Relaxed structures from a DFT study of the etch step (*O)Si(CH3)3 + COF2(g) → (*O)SiF(CH3)2 + CH3(COF)(g) (COF2 replacing CH3) on α-cristobalite SiO2(101) with 2.4 OSiMe3 and 2.4 OH per nm²

They can include metastable forms and reference structures, such as a clean host or a free molecule. Learned potentials proposed many of the starting structures, and made any amorphous part.

A slab (C13F2H48O65Si36), relaxed in r2SCAN+rVV10 with the first 40 atoms held:
164
Lattice="12.8567 0 0 -2.0524 12.6918 0 0 0 27.5" pbc="T T F"
H 7.08 2.814 6
H 3.353 5.987 6
H -0.375 9.16 6
H 8.755 12.333 6
H 1.73 0.184 6.474
H 10.859 3.357 6.474
H 7.132 6.53 6.474
H 3.405 9.703 6.474
O 5.86 1.102 7.332
O 2.133 4.275 7.332
O 11.262 7.448 7.332
O 7.535 10.621 7.332
Si 6.589 2.542 7.355
Si 2.862 5.715 7.355
Si -0.866 8.888 7.355
Si 8.264 12.061 7.355
Si 2.254 0.295 7.843
O 9.267 0.518 7.773
Si 11.383 3.467 7.843
O 5.539 3.691 7.773
Si 7.656 6.64 7.843
O 1.812 6.864 7.773
Si 3.929 9.813 7.843
O 10.941 10.037 7.773
O 0 2.816 7.898
O 9.129 5.989 7.898
O 5.402 9.162 7.898
O 1.675 12.335 7.898
Si 5.232 0.017 8.345
O 2.383 1.84 8.29
Si 1.505 3.19 8.345
O 11.512 5.013 8.29
Si 10.634 6.363 8.345
O 7.785 8.186 8.29
Si 6.907 9.536 8.345
O 4.058 11.358 8.29
O 7.806 2.577 8.414
O 4.078 5.75 8.414
O 0.351 8.923 8.414
O 9.481 12.096 8.414
Si 9.105 1.722 8.843
Si 1.649 8.069 8.833
Si 10.779 11.237 8.845
O 10.411 2.672 8.865
Si 5.375 4.89 8.852
O 6.681 5.844 8.866
O 2.956 9.018 8.866
O -0.773 12.19 8.866
O 5.275 0.655 9.829
O 10.68 6.989 9.831
O 6.936 10.152 9.846
O 1.52 3.794 9.853
O 8.908 1.135 10.332
O 5.168 4.301 10.342
O 1.426 7.473 10.308
O 10.579 10.625 10.325
O 9.554 5.087 11.236
O 2.103 11.439 11.207
Si 4.816 0.222 11.314
O 0.432 1.909 11.304
Si 10.223 6.557 11.315
O 5.866 8.253 11.286
Si 6.511 9.733 11.348
Si 1.082 3.386 11.358
O 3.63 6.92 11.662
Si 2.14 7.525 11.75
O -0.094 10.078 11.744
O 11.069 0.597 11.775
Si 9.575 1.201 11.801
O 7.328 3.758 11.768
Si 5.823 4.338 11.821
Si -1.596 10.668 11.789
O 3.715 1.257 11.877
O -0.009 4.427 11.942
O 9.116 7.599 11.858
O 5.409 10.76 11.937
O 6.083 0.254 12.31
Si 12.563 0.88 12.323
Si 8.819 4.102 12.297
O 11.486 6.614 12.314
Si 5.088 7.242 12.286
O 2.25 9.042 12.312
O 7.784 9.792 12.34
Si 1.404 10.418 12.252
O -1.508 12.187 12.337
O 9.639 2.713 12.374
O 2.35 3.436 12.356
O 5.904 5.853 12.393
O 1.248 6.637 12.744
O 8.683 0.291 12.782
O 4.932 3.427 12.81
Si 9.022 8.878 12.841
O 10.373 9.764 12.786
Si 3.586 2.532 12.871
Si -0.107 5.761 12.852
Si 5.287 12.089 12.853
O 12.603 1.41 13.847
O 8.815 4.766 13.779
O 4.997 7.853 13.785
O 1.447 11.027 13.755
H 8.456 5.655 13.869
H 4.624 8.733 13.894
H 0.946 11.829 13.93
H 11.964 2.047 14.19
O 8.783 8.34 14.338
O 3.347 2.008 14.366
O -0.282 5.438 14.418
O 5.072 11.686 14.397
H 0.174 8.599 14.538
H 7.442 2.073 14.588
H 5.722 1.782 14.852
H 11.391 8.158 15.011
H 0.84 3.388 15.181
H 9.156 11.307 15.17
H -0.761 12.506 15.212
C 6.708 1.687 15.303
O 10.661 2.886 15.307
H 2.47 7.253 15.341
C -0.423 8.147 15.334
H 6.273 9.864 15.443
H 2.472 5.504 15.51
Si 0.164 6.416 15.696
H 10.567 10.396 15.701
H 9.584 0.361 15.77
Si 2.642 1.791 15.848
Si 5.093 12.632 15.77
C 2.023 6.423 15.892
Si 8.561 8.989 15.857
C 9.513 10.59 15.914
C 2.021 0.041 15.994
H 6.247 8.203 16.03
H 0.751 11.972 15.991
C 1.231 2.97 16.107
C 6.737 9.172 16.148
H 6.738 2.343 16.177
H -0.327 8.793 16.212
C 10.242 3.092 16.383
C 8.855 0.013 16.507
H 2.909 11.765 16.542
H 0.409 2.452 16.607
H 1.547 3.795 16.747
F 9.157 3.764 16.674
H 2.316 6.527 16.941
H 8.856 6.771 16.905
H 9.452 11.072 16.893
C 3.922 11.793 16.945
H 7.15 11.75 16.896
H -0.561 12.639 16.947
H 4.319 3.152 17.045
H 11.091 5.641 17.025
C 9.222 7.782 17.106
H 10.31 7.755 17.12
H 4.246 10.759 17.09
H 4.719 1.438 17.206
C 3.898 2.151 17.175
C -0.691 5.72 17.199
H 6.539 9.53 17.162
H 8.845 0.721 17.342
F 10.776 2.677 17.512
H -0.306 4.734 17.46
H 3.892 12.274 17.925
H 3.397 2.128 18.147
H -0.552 6.371 18.066
H 8.883 8.06 18.107

A slab (C13F2H48O65Si36), relaxed in r2SCAN+rVV10 with the first 40 atoms held:
164
Lattice="12.8567 0 0 -2.0524 12.6918 0 0 0 27.5" pbc="T T F"
H 7.08 2.814 6
H 3.353 5.987 6
H -0.375 9.16 6
H 8.755 12.333 6
H 1.73 0.184 6.474
H 10.859 3.357 6.474
H 7.132 6.53 6.474
H 3.405 9.703 6.474
O 5.86 1.102 7.332
O 2.133 4.275 7.332
O 11.262 7.448 7.332
O 7.535 10.621 7.332
Si 6.589 2.542 7.355
Si 2.862 5.715 7.355
Si -0.866 8.888 7.355
Si 8.264 12.061 7.355
Si 2.254 0.295 7.843
O 9.267 0.518 7.773
Si 11.383 3.467 7.843
O 5.539 3.691 7.773
Si 7.656 6.64 7.843
O 1.812 6.864 7.773
Si 3.929 9.813 7.843
O 10.941 10.037 7.773
O 0 2.816 7.898
O 9.129 5.989 7.898
O 5.402 9.162 7.898
O 1.675 12.335 7.898
Si 5.232 0.017 8.345
O 2.383 1.84 8.29
Si 1.505 3.19 8.345
O 11.512 5.013 8.29
Si 10.634 6.363 8.345
O 7.785 8.186 8.29
Si 6.907 9.536 8.345
O 4.058 11.358 8.29
O 7.806 2.577 8.414
O 4.078 5.75 8.414
O 0.351 8.923 8.414
O 9.481 12.096 8.414
Si 9.103 1.723 8.834
Si 5.377 4.891 8.848
Si 1.648 8.069 8.839
O 10.411 2.671 8.866
O 6.682 5.845 8.866
O 2.957 9.015 8.865
Si 10.778 11.235 8.854
O -0.774 12.19 8.865
O 5.286 0.632 9.836
O 1.519 3.802 9.85
O 10.682 6.999 9.828
O 6.93 10.148 9.849
O 8.877 1.126 10.309
O 5.182 4.297 10.336
O 1.424 7.487 10.323
O 10.587 10.639 10.344
O 9.605 5.067 11.213
O 2.117 11.405 11.233
Si 4.837 0.184 11.318
O 0.484 1.887 11.298
Si 10.248 6.548 11.315
O 5.872 8.223 11.262
Si 6.505 9.708 11.346
Si 1.118 3.371 11.357
O 11.091 0.577 11.648
Si 9.595 1.164 11.749
O 7.371 3.772 11.745
O 3.626 6.933 11.665
Si 5.857 4.324 11.806
Si 2.131 7.525 11.771
O -0.112 10.098 11.792
Si -1.622 10.669 11.829
O 3.729 1.218 11.867
O 9.136 7.567 11.887
O 0.018 4.378 11.985
O 5.397 10.717 11.957
O 6.104 0.227 12.315
Si 12.545 0.883 12.29
O 9.682 2.673 12.332
O 2.411 3.43 12.322
Si 8.874 4.07 12.262
O 11.527 6.594 12.294
Si 5.093 7.226 12.273
O 7.769 9.751 12.345
Si 1.389 10.424 12.302
O 5.9 5.833 12.399
O 2.207 9.029 12.373
O -1.559 12.181 12.405
O 8.722 0.243 12.731
Si 3.633 2.505 12.84
O 4.993 3.379 12.784
O 1.274 6.595 12.761
O 10.344 9.746 12.808
Si -0.088 5.734 12.868
Si 9.001 8.847 12.872
Si 5.314 12.065 12.855
O 12.439 1.488 13.791
O 8.926 4.683 13.762
O 5.023 7.842 13.774
O 1.435 11.063 13.792
H 12.062 2.365 13.904
H 8.486 5.523 13.926
H 4.632 8.715 13.881
H 1.099 11.955 13.922
O 3.379 1.971 14.334
O -0.305 5.397 14.425
O 8.739 8.315 14.359
O 5.146 11.716 14.415
H 0.028 8.488 14.481
H 7.679 2.174 14.601
H 6 1.756 14.947
H 11.184 8.196 14.85
H 9.936 0.371 15.205
H 3.841 4.933 15.211
C -0.662 8.124 15.249
C 7.016 1.724 15.345
H 6.454 9.915 15.269
H 0.919 3.589 15.415
H 6.815 6.063 15.392
H 2.25 6.804 15.592
H 5.226 3.957 15.698
Si 5.499 12.675 15.742
Si -0.186 6.4 15.759
Si 3.168 2.623 15.854
C 4.183 4.182 15.928
Si 8.084 8.13 15.872
H 0.819 1.943 16.041
C 9.386 0 16.073
C 1.353 2.892 16.133
H 8.409 5.634 16.051
C 7.59 6.351 16.11
H 5.66 8.569 16.063
H -0.584 8.814 16.093
C 6.562 9.184 16.07
H 7.056 2.359 16.234
H 7.734 11.711 16.33
C 1.565 6.485 16.382
H 10.524 5.601 16.698
H 1.927 5.541 16.785
H 3.336 0.397 16.919
H 9.6 0.674 16.908
H 4.15 4.635 16.92
H 9.667 9.691 16.949
H 3.519 11.748 16.891
C 11.559 5.637 17.04
H 6.616 9.726 17.014
H 4.853 1.285 17.091
C 3.769 1.384 17.1
H 1.176 3.283 17.138
H 7.149 6.252 17.106
C 9.336 8.666 17.137
H 11.876 4.609 17.234
H 1.618 7.232 17.18
H 10.217 8.028 17.16
C 4.555 11.948 17.17
H 4.999 11.007 17.49
H 11.588 6.181 17.986
F 4.562 6.902 17.964
H 4.549 12.622 18.03
H 3.471 1.693 18.105
H 8.872 8.639 18.126
C 5.022 7.915 18.666
F 4.083 8.834 18.704
O 6.079 7.983 19.171

A slab (C13F2H48O65Si36), relaxed in r2SCAN+rVV10 with the first 40 atoms held:
164
Lattice="12.8567 0 0 -2.0524 12.6918 0 0 0 27.5" pbc="T T F"
H 7.08 2.814 6
H 3.353 5.987 6
H -0.375 9.16 6
H 8.755 12.333 6
H 1.73 0.184 6.474
H 10.859 3.357 6.474
H 7.132 6.53 6.474
H 3.405 9.703 6.474
O 5.86 1.102 7.332
O 2.133 4.275 7.332
O 11.262 7.448 7.332
O 7.535 10.621 7.332
Si 6.589 2.542 7.355
Si 2.862 5.715 7.355
Si -0.866 8.888 7.355
Si 8.264 12.061 7.355
Si 2.254 0.295 7.843
O 9.267 0.518 7.773
Si 11.383 3.467 7.843
O 5.539 3.691 7.773
Si 7.656 6.64 7.843
O 1.812 6.864 7.773
Si 3.929 9.813 7.843
O 10.941 10.037 7.773
O 0 2.816 7.898
O 9.129 5.989 7.898
O 5.402 9.162 7.898
O 1.675 12.335 7.898
Si 5.232 0.017 8.345
O 2.383 1.84 8.29
Si 1.505 3.19 8.345
O 11.512 5.013 8.29
Si 10.634 6.363 8.345
O 7.785 8.186 8.29
Si 6.907 9.536 8.345
O 4.058 11.358 8.29
O 7.806 2.577 8.414
O 4.078 5.75 8.414
O 0.351 8.923 8.414
O 9.481 12.096 8.414
Si 9.103 1.721 8.837
Si 1.648 8.07 8.833
Si 10.779 11.238 8.846
O 10.41 2.671 8.867
Si 5.377 4.889 8.856
O 6.68 5.846 8.865
O 2.956 9.018 8.866
O -0.774 12.192 8.866
O 5.285 0.66 9.825
O 10.675 6.979 9.836
O 6.931 10.154 9.844
O 1.522 3.802 9.851
O 8.887 1.113 10.313
O 5.196 4.292 10.347
O 1.416 7.481 10.31
O 10.587 10.64 10.332
O 2.11 11.452 11.206
Si 4.819 0.235 11.307
O 0.393 1.94 11.289
O 9.518 5.128 11.277
Si 10.205 6.59 11.332
O 5.864 8.274 11.313
Si 1.069 3.405 11.352
Si 6.508 9.754 11.352
O 3.624 6.937 11.649
O 11.066 0.549 11.716
Si 2.137 7.542 11.748
Si 9.583 1.181 11.764
O 3.709 1.273 11.846
O 7.334 3.764 11.838
Si 5.828 4.346 11.84
O 9.132 7.675 11.844
O -0.092 10.103 11.757
Si -1.592 10.698 11.798
O -0.013 4.454 11.938
O 5.403 10.789 11.926
O 6.077 0.281 12.314
Si 12.538 0.888 12.292
O 9.699 2.704 12.298
Si 8.843 4.086 12.318
O 11.478 6.637 12.324
Si 5.077 7.253 12.293
O 2.248 9.057 12.313
O 7.778 9.84 12.343
Si 1.409 10.436 12.256
O -1.494 12.224 12.339
O 2.327 3.431 12.364
O 5.882 5.863 12.392
O 8.682 0.317 12.78
O 4.915 3.435 12.814
Si -0.112 5.788 12.85
O 1.245 6.66 12.752
O 10.37 9.823 12.808
Si 5.286 12.113 12.847
Si 3.576 2.532 12.858
Si 9.019 8.931 12.852
O 12.501 1.433 13.819
O 8.864 4.706 13.813
O 4.949 7.854 13.795
O 1.462 11.052 13.758
H 4.578 8.736 13.896
H 0.995 11.877 13.917
H 11.972 2.205 14.042
O 3.337 1.966 14.34
H 9.454 4.271 14.44
O -0.288 5.437 14.414
O 8.784 8.422 14.351
O 5.075 11.715 14.393
H 7.478 2.086 14.573
H 0.167 8.604 14.614
H 5.756 1.848 14.842
H 11.362 8.156 14.999
H 1.032 3.581 15.201
H 2.464 6.874 15.175
C 6.738 1.725 15.294
H 9.166 11.331 15.326
H -0.749 12.479 15.255
C -0.468 8.134 15.37
O 10.524 3.056 15.517
H 6.248 9.885 15.451
Si 0.103 6.398 15.724
H 9.574 0.39 15.821
Si 2.643 1.781 15.831
Si 5.084 12.66 15.764
Si 8.527 8.991 15.884
H 10.551 10.38 15.851
C 2.042 0.029 16.027
C 1.185 2.913 16.048
C 1.942 6.425 16.022
H 6.213 8.213 16.003
C 9.495 10.578 16.048
H 0.766 11.956 16.027
H 0.277 2.324 16.169
H 6.787 2.385 16.164
H 2.369 5.436 16.189
C 6.699 9.179 16.15
H -0.413 8.759 16.266
C 8.834 0.016 16.533
H 2.882 11.813 16.499
C 10.283 2.964 16.668
H 8.802 6.723 16.795
H 1.32 3.523 16.942
H 2.161 7.035 16.903
H 7.125 11.739 16.889
C 3.886 11.838 16.924
H 4.278 3.229 16.983
H 10.984 5.604 16.977
H 9.415 11.016 17.046
H -0.534 12.648 16.985
C 3.9 2.215 17.135
C 9.146 7.718 17.09
H 4.201 10.803 17.08
H 4.75 1.537 17.157
C -0.803 5.66 17.181
H 10.233 7.703 17.151
H 6.486 9.516 17.168
F 9.253 3.498 17.272
H 8.804 0.688 17.397
H -0.428 4.66 17.404
F 10.996 2.318 17.55
H 3.838 12.325 17.9
H 3.419 2.183 18.117
H -0.676 6.271 18.078
H 8.757 7.922 18.091

A slab (C11FH45O64Si36), relaxed in r2SCAN+rVV10 with the first 40 atoms held:
157
Lattice="12.8567 0 0 -2.0524 12.6918 0 0 0 27.5" pbc="T T F"
H 7.08 2.814 6
H 3.353 5.987 6
H -0.375 9.16 6
H 8.755 12.333 6
H 1.73 0.184 6.474
H 10.859 3.357 6.474
H 7.132 6.53 6.474
H 3.405 9.703 6.474
O 5.86 1.102 7.332
O 2.133 4.275 7.332
O 11.262 7.448 7.332
O 7.535 10.621 7.332
Si 6.589 2.542 7.355
Si 2.862 5.715 7.355
Si -0.866 8.888 7.355
Si 8.264 12.061 7.355
Si 2.254 0.295 7.843
O 9.267 0.518 7.773
Si 11.383 3.467 7.843
O 5.539 3.691 7.773
Si 7.656 6.64 7.843
O 1.812 6.864 7.773
Si 3.929 9.813 7.843
O 10.941 10.037 7.773
O 0 2.816 7.898
O 9.129 5.989 7.898
O 5.402 9.162 7.898
O 1.675 12.335 7.898
Si 5.232 0.017 8.345
O 2.383 1.84 8.29
Si 1.505 3.19 8.345
O 11.512 5.013 8.29
Si 10.634 6.363 8.345
O 7.785 8.186 8.29
Si 6.907 9.536 8.345
O 4.058 11.358 8.29
O 7.806 2.577 8.414
O 4.078 5.75 8.414
O 0.351 8.923 8.414
O 9.481 12.096 8.414
Si 9.103 1.72 8.838
Si 1.649 8.071 8.837
O 10.408 2.673 8.866
Si 5.375 4.892 8.853
O 6.683 5.843 8.865
O 2.957 9.017 8.866
Si 10.776 11.237 8.852
O -0.773 12.189 8.864
O 5.326 0.621 9.836
O 1.511 3.802 9.849
O 10.676 6.962 9.848
O 6.939 10.169 9.831
O 8.887 1.108 10.31
O 1.417 7.501 10.323
O 10.562 10.66 10.345
O 5.161 4.331 10.352
O 1.913 11.553 11.225
Si 4.73 0.286 11.292
O 0.243 2.022 11.291
Si 0.986 3.458 11.339
O 9.396 5.205 11.32
Si 10.131 6.642 11.333
O 5.709 8.361 11.26
Si 6.401 9.822 11.309
O 3.677 1.45 11.654
Si 9.498 1.235 11.796
O 3.529 6.985 11.81
Si 2.051 7.625 11.799
O 9.078 7.786 11.764
Si -1.689 10.762 11.843
O 5.317 10.926 11.775
O 10.967 0.574 11.863
O 7.235 3.78 11.882
Si 5.755 4.424 11.855
O -0.069 4.571 11.856
O -0.209 10.121 11.874
Si 12.464 0.965 12.342
O 9.634 2.778 12.253
Si 8.743 4.128 12.339
Si 5.022 7.342 12.318
O 2.169 9.156 12.315
Si 1.297 10.519 12.312
O -1.572 12.298 12.342
O 5.889 0.272 12.419
O 2.206 3.465 12.398
O 5.85 5.958 12.374
O 11.334 6.652 12.414
O 7.62 9.872 12.366
O 8.502 0.448 12.785
Si 3.509 2.59 12.787
O 4.792 3.575 12.835
O 1.096 6.793 12.786
Si 8.896 8.994 12.821
O 10.21 9.933 12.843
Si 5.173 12.148 12.832
Si -0.199 5.833 12.862
O 5.027 7.994 13.807
O 1.382 11.139 13.807
O 12.504 1.549 13.856
O 8.662 4.661 13.858
H 4.649 8.874 13.91
H 1.152 12.065 13.94
H 12.235 2.459 14.011
O 3.317 1.834 14.19
H 9.39 5.099 14.314
O 8.621 8.431 14.297
O 5.074 11.575 14.332
O -0.319 5.361 14.402
H 8.136 12.391 14.731
H 0.475 8.557 14.937
H 2.537 6.276 15.007
H -1.244 8.168 15
H 6.817 6.021 15.066
H 7.994 10.667 15.077
C 7.754 11.663 15.449
H 7.872 1.639 15.472
F 9.776 6.481 15.514
C -0.292 8.036 15.516
Si 8.597 7.581 15.678
Si 5.93 11.878 15.734
Si 3.388 2.009 15.838
H 5.622 3.072 15.834
H 1.268 3.267 15.831
H 4.356 4.289 15.775
Si 0.164 6.239 15.753
C 7.033 6.651 15.929
C 2.016 6.135 15.956
H 2.69 12.629 15.956
H 6.183 7.318 16.076
C 4.637 3.335 16.225
C 7.662 0.937 16.283
H 1.004 1.591 16.291
C 1.676 2.443 16.421
H 2.334 5.186 16.387
H 8.301 11.809 16.385
H 1.024 12.316 16.428
C 3.893 0.346 16.509
H -0.362 8.539 16.484
H 6.633 1.093 16.608
H 2.35 6.929 16.631
H 5.475 9.615 16.61
H 7.124 6.006 16.807
H 9.951 9.273 16.844
C 5.293 10.634 16.963
H 8.317 1.199 17.118
C 9.083 8.66 17.094
H 4.217 10.745 17.114
C -0.654 5.463 17.233
H 11.119 5.562 17.207
H 4.734 3.491 17.303
H -0.408 4.4 17.292
H 8.264 9.33 17.367
H 1.661 2.737 17.473
H 4.173 0.409 17.563
H 5.782 10.743 17.934
H 9.327 8.057 17.971
H -0.287 5.935 18.148

A slab (C11FH45O64Si36), relaxed in r2SCAN+rVV10 with the first 40 atoms held:
157
Lattice="12.8567 0 0 -2.0524 12.6918 0 0 0 27.5" pbc="T T F"
H 7.08 2.814 6
H 3.353 5.987 6
H -0.375 9.16 6
H 8.755 12.333 6
H 1.73 0.184 6.474
H 10.859 3.357 6.474
H 7.132 6.53 6.474
H 3.405 9.703 6.474
O 5.86 1.102 7.332
O 2.133 4.275 7.332
O 11.262 7.448 7.332
O 7.535 10.621 7.332
Si 6.589 2.542 7.355
Si 2.862 5.715 7.355
Si -0.866 8.888 7.355
Si 8.264 12.061 7.355
Si 2.254 0.295 7.843
O 9.267 0.518 7.773
Si 11.383 3.467 7.843
O 5.539 3.691 7.773
Si 7.656 6.64 7.843
O 1.812 6.864 7.773
Si 3.929 9.813 7.843
O 10.941 10.037 7.773
O 0 2.816 7.898
O 9.129 5.989 7.898
O 5.402 9.162 7.898
O 1.675 12.335 7.898
Si 5.232 0.017 8.345
O 2.383 1.84 8.29
Si 1.505 3.19 8.345
O 11.512 5.013 8.29
Si 10.634 6.363 8.345
O 7.785 8.186 8.29
Si 6.907 9.536 8.345
O 4.058 11.358 8.29
O 7.806 2.577 8.414
O 4.078 5.75 8.414
O 0.351 8.923 8.414
O 9.481 12.096 8.414
Si 9.103 1.72 8.838
Si 1.65 8.07 8.838
O 10.408 2.673 8.866
Si 5.376 4.892 8.853
O 6.683 5.843 8.865
O 2.957 9.017 8.866
Si 10.777 11.237 8.851
O -0.773 12.189 8.865
O 5.326 0.622 9.836
O 1.51 3.802 9.849
O 10.673 6.963 9.848
O 6.939 10.17 9.83
O 8.887 1.106 10.31
O 1.42 7.5 10.324
O 10.563 10.66 10.344
O 5.161 4.33 10.351
O 1.923 11.546 11.223
Si 4.734 0.281 11.293
O 0.251 2.017 11.292
Si 0.989 3.456 11.339
O 9.407 5.2 11.327
Si 10.136 6.64 11.336
O 5.72 8.356 11.263
Si 6.406 9.82 11.309
O 3.676 1.439 11.66
Si 9.501 1.229 11.794
O 3.536 6.984 11.807
Si 2.057 7.621 11.799
O 9.079 7.778 11.775
Si -1.684 10.759 11.84
O 5.319 10.92 11.777
O 10.972 0.569 11.857
O 7.24 3.776 11.875
Si 5.76 4.418 11.853
O -0.068 4.564 11.862
O -0.204 10.12 11.867
Si 12.467 0.959 12.34
O 9.638 2.77 12.255
Si 8.748 4.121 12.339
Si 5.028 7.338 12.319
O 2.17 9.15 12.32
Si 1.301 10.515 12.31
O -1.567 12.293 12.344
O 5.895 0.27 12.419
O 2.213 3.466 12.394
O 5.852 5.951 12.377
O 11.344 6.656 12.41
O 7.628 9.876 12.362
O 8.509 0.44 12.786
Si 3.512 2.586 12.787
O 4.8 3.564 12.832
O 1.108 6.783 12.787
Si 8.9 8.995 12.822
O 10.218 9.927 12.842
Si 5.177 12.144 12.831
Si -0.193 5.831 12.862
O 5.033 7.989 13.809
O 1.38 11.138 13.804
O 12.503 1.545 13.854
O 8.663 4.648 13.86
H 4.684 8.882 13.909
H 1.141 12.063 13.934
H 12.205 2.446 14.009
O 3.313 1.838 14.192
H 9.383 5.102 14.312
O 8.617 8.444 14.302
O 5.076 11.57 14.332
O -0.318 5.365 14.404
H 8.133 12.377 14.755
H 0.474 8.561 14.931
H 2.535 6.286 15.02
H -1.245 8.174 14.988
H 6.822 6.024 15.054
H 7.986 10.655 15.112
H 7.906 1.644 15.494
F 9.783 6.48 15.485
C -0.295 8.043 15.509
C 7.744 11.654 15.475
Si 8.604 7.578 15.672
Si 5.917 11.875 15.741
Si 3.391 2.017 15.84
H 5.618 3.09 15.803
H 1.272 3.277 15.842
H 4.346 4.302 15.777
Si 0.158 6.247 15.754
C 7.041 6.645 15.923
C 2.009 6.146 15.967
H 2.692 12.635 15.955
H 6.192 7.309 16.079
C 4.64 3.346 16.216
C 7.654 0.935 16.289
H 1.008 1.599 16.294
C 1.679 2.45 16.427
H 2.328 5.199 16.403
H 8.282 11.806 16.416
H 1.028 12.326 16.437
C 3.899 0.355 16.511
H -0.368 8.551 16.475
H 6.616 1.103 16.577
H 2.338 6.943 16.641
H 5.458 9.617 16.634
H 7.136 5.99 16.794
H 9.954 9.269 16.846
C 5.259 10.64 16.968
C 9.099 8.639 17.099
H 4.179 10.745 17.089
H 8.281 1.179 17.152
C -0.663 5.474 17.234
H 11.11 5.579 17.211
H 4.758 3.496 17.293
H -0.424 4.41 17.29
H 8.277 9.291 17.402
H 1.667 2.74 17.481
H 4.185 0.42 17.564
H 5.722 10.767 17.95
H 9.37 8.02 17.958
H -0.292 5.942 18.149

A slab (C11FH45O64Si36), relaxed in r2SCAN+rVV10 with the first 40 atoms held:
157
Lattice="12.8567 0 0 -2.0524 12.6918 0 0 0 27.5" pbc="T T F"
H 7.08 2.814 6
H 3.353 5.987 6
H -0.375 9.16 6
H 8.755 12.333 6
H 1.73 0.184 6.474
H 10.859 3.357 6.474
H 7.132 6.53 6.474
H 3.405 9.703 6.474
O 5.86 1.102 7.332
O 2.133 4.275 7.332
O 11.262 7.448 7.332
O 7.535 10.621 7.332
Si 6.589 2.542 7.355
Si 2.862 5.715 7.355
Si -0.866 8.888 7.355
Si 8.264 12.061 7.355
Si 2.254 0.294 7.843
O 9.266 0.518 7.774
Si 11.383 3.467 7.843
O 5.539 3.691 7.774
Si 7.656 6.64 7.843
O 1.812 6.864 7.774
Si 3.929 9.813 7.843
O 10.942 10.037 7.774
O 0 2.816 7.898
O 9.129 5.989 7.898
O 5.402 9.162 7.898
O 1.675 12.335 7.898
Si 5.232 0.017 8.345
O 2.383 1.84 8.29
Si 1.505 3.19 8.345
O 11.512 5.013 8.29
Si 10.634 6.363 8.345
O 7.785 8.186 8.29
Si 6.907 9.536 8.345
O 4.058 11.358 8.29
O 7.806 2.577 8.414
O 4.078 5.75 8.414
O 0.351 8.923 8.414
O 9.48 12.096 8.414
Si 9.103 1.723 8.837
Si 5.375 4.891 8.85
Si 1.649 8.068 8.844
O 10.411 2.671 8.867
O 6.681 5.843 8.867
O 2.957 9.017 8.865
Si 10.777 11.236 8.853
O -0.774 12.19 8.866
O 5.291 0.632 9.838
O 1.522 3.806 9.847
O 10.676 6.988 9.832
O 6.947 10.156 9.837
O 8.869 1.14 10.318
O 5.165 4.304 10.339
O 1.442 7.492 10.333
O 10.574 10.651 10.345
O 2.035 11.476 11.25
Si 4.792 0.238 11.32
O 0.391 1.953 11.296
Si 1.066 3.42 11.349
O 9.51 5.132 11.263
Si 10.193 6.596 11.319
O 5.801 8.292 11.278
Si 6.458 9.768 11.323
O 11.035 0.588 11.713
Si 9.547 1.204 11.777
O 3.703 1.321 11.812
O 7.314 3.767 11.788
Si 5.814 4.362 11.819
O 3.594 6.96 11.776
Si 2.103 7.572 11.805
O 9.098 7.673 11.818
O -0.154 10.117 11.83
Si -1.65 10.717 11.835
O 5.356 10.828 11.833
O -0.022 4.475 11.915
Si 12.503 0.926 12.303
O 9.659 2.724 12.332
Si 8.812 4.1 12.299
O 11.446 6.646 12.332
Si 5.082 7.278 12.316
Si 1.348 10.471 12.322
O 6.022 0.267 12.365
O 2.324 3.465 12.36
O 5.903 5.884 12.37
O 2.184 9.089 12.362
O 7.697 9.824 12.355
O -1.57 12.239 12.38
O 8.634 0.329 12.767
Si 3.576 2.561 12.841
O 4.911 3.475 12.818
O 1.195 6.684 12.791
Si 8.95 8.925 12.83
O 10.283 9.832 12.823
Si 5.256 12.096 12.836
Si -0.145 5.786 12.858
O 12.433 1.518 13.811
O 8.84 4.694 13.811
O 5.101 7.849 13.831
O 1.392 11.101 13.817
H 12.054 2.391 13.944
H 1.087 12.005 13.943
H 8.322 5.487 13.981
H 4.952 8.778 14.033
O 3.338 1.963 14.314
O 8.686 8.344 14.309
O -0.356 5.375 14.399
O 5.12 11.587 14.351
H -0.054 8.499 14.617
H 7.656 2.016 14.922
H 11.094 8.154 14.882
H 5.971 1.526 15.093
H 9.901 0.129 15.242
H 6.564 6.289 15.238
C -0.771 8.076 15.326
H 0.913 3.535 15.481
H 3.87 4.787 15.49
C 6.957 1.466 15.559
H 2.131 6.703 15.688
Si 7.92 8.276 15.747
F 6.685 9.296 15.679
Si -0.303 6.331 15.771
Si 5.471 12.39 15.773
Si 3.114 2.457 15.889
H 0.734 1.868 16.025
H 5.217 3.75 15.96
C 7.24 6.586 16.042
C 7.304 12.414 16.098
C 1.308 2.785 16.169
C 4.166 3.972 16.157
H 8.025 5.834 16.153
H -0.749 8.712 16.215
H 7.695 11.421 16.314
H 6.913 1.99 16.518
H 10.356 5.504 16.518
C 1.426 6.375 16.456
H 3.123 0.124 16.687
H 1.764 5.412 16.837
H 9.522 9.811 16.816
H 3.5 11.352 16.844
H 9.571 0.364 16.957
H 4.696 0.868 16.979
C 3.623 1.048 16.99
C 11.355 5.546 16.957
H 6.655 6.579 16.966
C 9.045 8.867 17.086
C 4.554 11.472 17.103
H 1.139 3.136 17.191
H 4.083 4.342 17.182
H 11.657 4.52 17.18
H 4.985 10.475 17.221
H 1.477 7.098 17.275
H 9.834 8.137 17.277
H 11.295 6.091 17.902
H 3.328 1.254 18.022
H 8.491 9.016 18.016
H 4.612 11.983 18.067
